Relaxed structures from a DFT study of an adatom of O on free-standing monolayer WS2 (2H) under 2% biaxial compression

They can include metastable forms and reference structures, such as a clean host or a free molecule. Learned potentials proposed many of the starting structures, and made any amorphous part.

A slab (OS72W36, charge -2), relaxed in HSE06:
109
Lattice="18.5744 0 0 -9.2872 16.0859 0 0 0 19" pbc="T T F"
S 7.74 15.192 7.067
S -0.002 1.764 7.21
S 3.101 1.79 7.197
S 6.192 1.787 7.194
S 9.287 1.787 7.193
S 12.378 1.79 7.196
S 15.481 1.764 7.21
S -1.548 4.453 7.199
S 1.543 4.464 7.194
S 4.644 4.469 7.193
S 7.739 4.468 7.194
S 10.835 4.469 7.193
S 13.936 4.464 7.193
S -3.095 7.147 7.196
S 0 7.147 7.196
S 3.095 7.15 7.195
S 6.191 7.149 7.193
S 9.288 7.149 7.193
S 12.384 7.15 7.195
S -4.645 9.832 7.196
S -1.548 9.83 7.195
S 1.55 9.832 7.196
S 4.645 9.837 7.193
S 7.74 9.825 7.196
S 10.834 9.837 7.193
S -6.204 12.519 7.198
S -3.098 12.512 7.196
S 0.002 12.512 7.196
S 3.108 12.519 7.198
S 6.21 12.525 7.209
S 9.269 12.525 7.209
S -7.76 15.202 7.21
S -4.649 15.19 7.194
S -1.548 15.191 7.196
S 1.554 15.19 7.193
S 4.665 15.202 7.21
W 3.107 0.014 8.779
W 12.372 0.014 8.779
W 1.565 2.683 8.78
W 4.647 2.683 8.775
W 7.739 2.68 8.774
W 10.832 2.683 8.774
W 13.914 2.683 8.779
W 17.027 2.673 8.781
W -3.092 5.358 8.777
W -0.003 5.358 8.777
W 3.093 5.36 8.774
W 6.191 5.362 8.774
W 9.288 5.362 8.774
W 12.386 5.36 8.774
W -4.643 8.043 8.775
W -1.548 8.043 8.776
W 1.548 8.043 8.775
W 4.643 8.047 8.774
W 7.74 8.04 8.774
W 10.836 8.047 8.774
W -6.193 10.729 8.777
W -3.095 10.724 8.776
W 0 10.724 8.775
W 3.098 10.729 8.776
W 6.198 10.708 8.778
W 9.281 10.708 8.778
W -4.649 13.404 8.777
W -1.548 13.405 8.775
W 1.553 13.404 8.777
W 4.651 13.409 8.78
W 10.828 13.409 8.78
W 7.74 13.52 8.79
W 6.292 16.028 8.791
W 9.187 16.028 8.791
W -3.098 16.084 8.774
W 0.003 16.084 8.774
S 0.005 1.775 10.359
S 3.103 1.792 10.357
S 6.193 1.788 10.356
S 9.286 1.788 10.355
S 12.376 1.792 10.357
S 15.474 1.775 10.359
S -1.548 4.458 10.359
S 1.546 4.467 10.36
S 4.645 4.469 10.355
S 7.74 4.469 10.353
S 10.834 4.469 10.355
S 13.933 4.467 10.36
S -3.095 7.148 10.355
S 0 7.148 10.355
S 3.096 7.149 10.352
S 6.192 7.149 10.355
S 9.287 7.148 10.355
S 12.383 7.149 10.352
S -4.644 9.831 10.355
S -1.548 9.83 10.355
S 1.549 9.831 10.355
S 4.644 9.833 10.359
S 7.739 9.822 10.356
S 10.835 9.833 10.359
S -6.201 12.516 10.359
S -3.097 12.511 10.355
S 0.002 12.511 10.355
S 3.105 12.516 10.358
S 6.204 12.513 10.358
S 9.275 12.513 10.358
S -7.747 15.202 10.359
S -4.645 15.191 10.36
S -1.548 15.193 10.353
S 1.55 15.191 10.36
S 4.651 15.202 10.358
S 7.739 15.191 10.448
O 7.739 15.188 11.933

A slab (OS72W36), relaxed in rev-vdW-DF2:
109
Lattice="18.6587 0 0 -9.3293 16.1589 0 0 0 19" pbc="T T F"
S 0.002 1.815 7.204
S 3.111 1.796 7.224
S 6.221 1.796 7.227
S 9.328 1.796 7.227
S 12.438 1.796 7.224
S 15.547 1.815 7.204
S -1.555 4.496 7.224
S 1.557 4.494 7.225
S 4.665 4.489 7.227
S 7.775 4.489 7.229
S 10.884 4.489 7.227
S 13.992 4.494 7.225
S -3.11 7.185 7.228
S 0 7.185 7.228
S 3.109 7.182 7.229
S 6.219 7.181 7.227
S 9.33 7.181 7.228
S 12.44 7.182 7.229
S -4.662 9.874 7.228
S -1.555 9.875 7.23
S 1.553 9.874 7.228
S 4.661 9.871 7.225
S 7.775 9.873 7.224
S 10.888 9.871 7.225
S -6.213 12.564 7.224
S -3.107 12.567 7.228
S -0.002 12.567 7.228
S 3.103 12.564 7.224
S 6.204 12.557 7.205
S 9.345 12.557 7.205
S -7.757 15.254 7.204
S -4.659 15.26 7.225
S -1.555 15.261 7.229
S 1.549 15.26 7.225
S 4.647 15.254 7.205
S 7.774 15.261 7.223
W 0.027 0.015 8.797
W 6.22 0 8.826
W 9.329 0 8.826
W 15.522 0.016 8.797
W -1.555 2.694 8.812
W 1.552 2.696 8.818
W 4.665 2.693 8.824
W 7.775 2.693 8.826
W 10.884 2.693 8.824
W 13.997 2.696 8.818
W -3.111 5.388 8.824
W 0.001 5.388 8.824
W 3.11 5.387 8.826
W 6.22 5.386 8.826
W 9.329 5.386 8.826
W 12.439 5.387 8.826
W -4.664 8.08 8.828
W -1.555 8.08 8.828
W 1.555 8.08 8.828
W 4.665 8.079 8.826
W 7.775 8.08 8.825
W 10.884 8.079 8.826
W -6.218 10.771 8.824
W -3.11 10.773 8.828
W 0 10.773 8.828
W 3.109 10.771 8.824
W 6.216 10.774 8.818
W 9.334 10.774 8.818
W 7.774 13.436 8.798
W -7.774 13.466 8.812
W -4.662 13.466 8.824
W -1.555 13.465 8.828
W 1.553 13.466 8.824
W 4.664 13.466 8.813
W -6.219 16.155 8.818
W 3.109 16.155 8.818
S 7.774 15.262 10.306
S -0.003 1.793 10.414
S 3.106 1.793 10.417
S 6.218 1.796 10.424
S 9.331 1.796 10.424
S 12.443 1.794 10.417
S 15.552 1.793 10.414
S -1.555 4.485 10.418
S 1.554 4.487 10.422
S 4.664 4.488 10.424
S 7.775 4.489 10.425
S 10.885 4.488 10.424
S 13.995 4.487 10.422
S -3.11 7.181 10.426
S 0 7.181 10.426
S 3.11 7.181 10.425
S 6.22 7.183 10.424
S 9.329 7.183 10.424
S 12.439 7.182 10.425
S -4.665 9.875 10.426
S -1.555 9.875 10.426
S 1.556 9.875 10.426
S 4.666 9.876 10.422
S 7.775 9.879 10.418
S 10.883 9.876 10.422
S -6.223 12.57 10.418
S -3.111 12.569 10.426
S 0.001 12.569 10.426
S 3.113 12.57 10.418
S 6.22 12.572 10.414
S 9.329 12.572 10.414
S -7.778 15.26 10.414
S -4.666 15.262 10.422
S -1.555 15.262 10.425
S 1.557 15.262 10.422
S 4.668 15.26 10.414
O 7.774 15.263 11.796

A slab (OS72W36, charge -1, net moment 1 μB), relaxed in rev-vdW-DF2:
109
Lattice="18.6587 0 0 -9.3293 16.1589 0 0 0 19" pbc="T T F"
S 7.774 15.261 7.143
S -0.003 1.799 7.187
S 3.11 1.796 7.196
S 6.22 1.797 7.196
S 9.329 1.797 7.196
S 12.438 1.796 7.196
S 15.551 1.799 7.187
S -1.555 4.488 7.194
S 1.554 4.49 7.196
S 4.666 4.488 7.196
S 7.774 4.489 7.194
S 10.882 4.488 7.196
S 13.995 4.49 7.196
S -3.11 7.184 7.196
S 0 7.184 7.196
S 3.109 7.182 7.198
S 6.221 7.181 7.196
S 9.328 7.181 7.196
S 12.44 7.182 7.197
S -4.662 9.873 7.196
S -1.555 9.875 7.194
S 1.553 9.873 7.196
S 4.663 9.875 7.196
S 7.774 9.874 7.196
S 10.886 9.875 7.196
S -6.22 12.568 7.194
S -3.107 12.567 7.196
S -0.002 12.567 7.196
S 3.11 12.568 7.195
S 6.215 12.568 7.187
S 9.333 12.568 7.187
S -7.773 15.257 7.187
S -4.664 15.259 7.196
S -1.555 15.26 7.198
S 1.554 15.259 7.196
S 4.663 15.257 7.187
W 3.111 0.001 8.793
W 6.22 0.001 8.795
W 9.329 0.001 8.795
W 12.438 0.002 8.793
W -1.555 2.691 8.789
W 1.557 2.693 8.793
W 4.665 2.693 8.795
W 7.774 2.696 8.796
W 10.884 2.693 8.795
W 13.992 2.693 8.793
W -3.107 5.387 8.795
W -0.003 5.387 8.795
W 3.11 5.386 8.795
W 6.222 5.385 8.796
W 9.326 5.385 8.796
W 12.439 5.386 8.795
W -4.664 8.08 8.795
W -1.555 8.083 8.796
W 1.554 8.08 8.796
W 4.665 8.079 8.795
W 7.774 8.079 8.795
W 10.884 8.079 8.795
W -6.217 10.775 8.794
W -3.107 10.771 8.795
W -0.003 10.771 8.796
W 3.108 10.775 8.795
W 6.22 10.771 8.793
W 9.329 10.771 8.793
W -7.776 13.467 8.788
W -4.666 13.463 8.794
W -1.555 13.465 8.796
W 1.556 13.463 8.795
W 4.666 13.467 8.789
W 7.775 13.491 8.783
W 6.242 16.146 8.784
W 9.307 16.146 8.783
S -0.003 1.792 10.39
S 3.109 1.795 10.391
S 6.218 1.798 10.395
S 9.33 1.798 10.395
S 12.44 1.795 10.391
S 15.552 1.792 10.39
S -1.555 4.483 10.392
S 1.553 4.487 10.393
S 4.666 4.487 10.395
S 7.774 4.489 10.398
S 10.883 4.487 10.395
S 13.996 4.487 10.393
S -3.11 7.183 10.395
S 0 7.183 10.395
S 3.11 7.182 10.393
S 6.222 7.182 10.395
S 9.327 7.182 10.395
S 12.439 7.182 10.393
S -4.664 9.875 10.395
S -1.555 9.875 10.397
S 1.554 9.875 10.395
S 4.665 9.877 10.393
S 7.775 9.876 10.391
S 10.884 9.877 10.392
S -6.225 12.571 10.392
S -3.109 12.567 10.395
S -0.001 12.567 10.395
S 3.115 12.571 10.393
S 6.222 12.572 10.39
S 9.328 12.572 10.39
S -7.779 15.26 10.39
S -4.667 15.26 10.392
S -1.555 15.261 10.393
S 1.557 15.26 10.393
S 4.669 15.261 10.391
S 7.775 15.261 10.357
O 7.775 15.26 11.857

A slab (OS72W36, charge -2), relaxed in rev-vdW-DF2:
109
Lattice="18.6587 0 0 -9.3293 16.1589 0 0 0 19" pbc="T T F"
S 7.775 15.261 7.059
S -0.003 1.78 7.175
S 3.112 1.796 7.169
S 6.219 1.797 7.166
S 9.329 1.798 7.166
S 12.436 1.797 7.17
S 15.551 1.779 7.176
S -1.555 4.477 7.169
S 1.55 4.487 7.166
S 4.666 4.487 7.166
S 7.774 4.489 7.165
S 10.882 4.487 7.166
S 13.998 4.487 7.165
S -3.11 7.182 7.167
S 0 7.182 7.168
S 3.109 7.182 7.169
S 6.221 7.181 7.166
S 9.327 7.181 7.166
S 12.44 7.182 7.169
S -4.664 9.875 7.167
S -1.555 9.875 7.164
S 1.555 9.875 7.168
S 4.664 9.88 7.166
S 7.774 9.872 7.17
S 10.886 9.879 7.166
S -6.229 12.573 7.169
S -3.109 12.568 7.168
S 0 12.568 7.168
S 3.12 12.574 7.169
S 6.232 12.578 7.176
S 9.317 12.578 7.176
S -7.789 15.266 7.175
S -4.668 15.258 7.166
S -1.555 15.26 7.169
S 1.558 15.258 7.166
S 4.68 15.267 7.176
W 3.118 0.008 8.769
W 6.217 -0.001 8.765
W 9.332 0 8.766
W 12.43 0.009 8.769
W 1.566 2.696 8.769
W 4.666 2.694 8.766
W 7.774 2.696 8.766
W 10.882 2.694 8.766
W 13.982 2.697 8.769
W 17.103 2.686 8.767
W -3.105 5.384 8.767
W -0.005 5.384 8.767
W 3.108 5.385 8.766
W 6.222 5.385 8.767
W 9.327 5.385 8.766
W 12.44 5.384 8.765
W -4.664 8.08 8.766
W -1.555 8.083 8.766
W 1.554 8.08 8.766
W 4.665 8.082 8.766
W 7.774 8.077 8.766
W 10.883 8.081 8.765
W -6.219 10.778 8.767
W -3.107 10.771 8.766
W -0.003 10.771 8.766
W 3.109 10.778 8.767
W 6.223 10.761 8.769
W 9.327 10.761 8.769
W -4.669 13.462 8.767
W -1.555 13.465 8.766
W 1.56 13.463 8.767
W 4.671 13.47 8.768
W 10.878 13.469 8.768
W 7.775 13.558 8.775
W 6.3 16.113 8.775
W 9.251 16.113 8.774
S 0.002 1.787 10.366
S 3.112 1.797 10.364
S 6.219 1.798 10.367
S 9.329 1.798 10.367
S 12.435 1.798 10.365
S 15.546 1.787 10.366
S -1.555 4.478 10.367
S 1.551 4.488 10.368
S 4.666 4.487 10.367
S 7.774 4.489 10.367
S 10.882 4.487 10.367
S 13.997 4.489 10.368
S -3.109 7.182 10.365
S -0.001 7.182 10.365
S 3.11 7.182 10.362
S 6.222 7.18 10.367
S 9.327 7.181 10.367
S 12.439 7.181 10.362
S -4.664 9.875 10.365
S -1.555 9.875 10.366
S 1.554 9.875 10.366
S 4.663 9.878 10.369
S 7.775 9.871 10.365
S 10.886 9.877 10.368
S -6.228 12.573 10.367
S -3.11 12.567 10.365
S 0 12.567 10.365
S 3.119 12.573 10.367
S 6.228 12.57 10.367
S 9.321 12.57 10.366
S -7.78 15.267 10.366
S -4.667 15.258 10.368
S -1.555 15.261 10.362
S 1.557 15.259 10.369
S 4.671 15.268 10.366
S 7.776 15.261 10.43
O 7.777 15.263 11.941
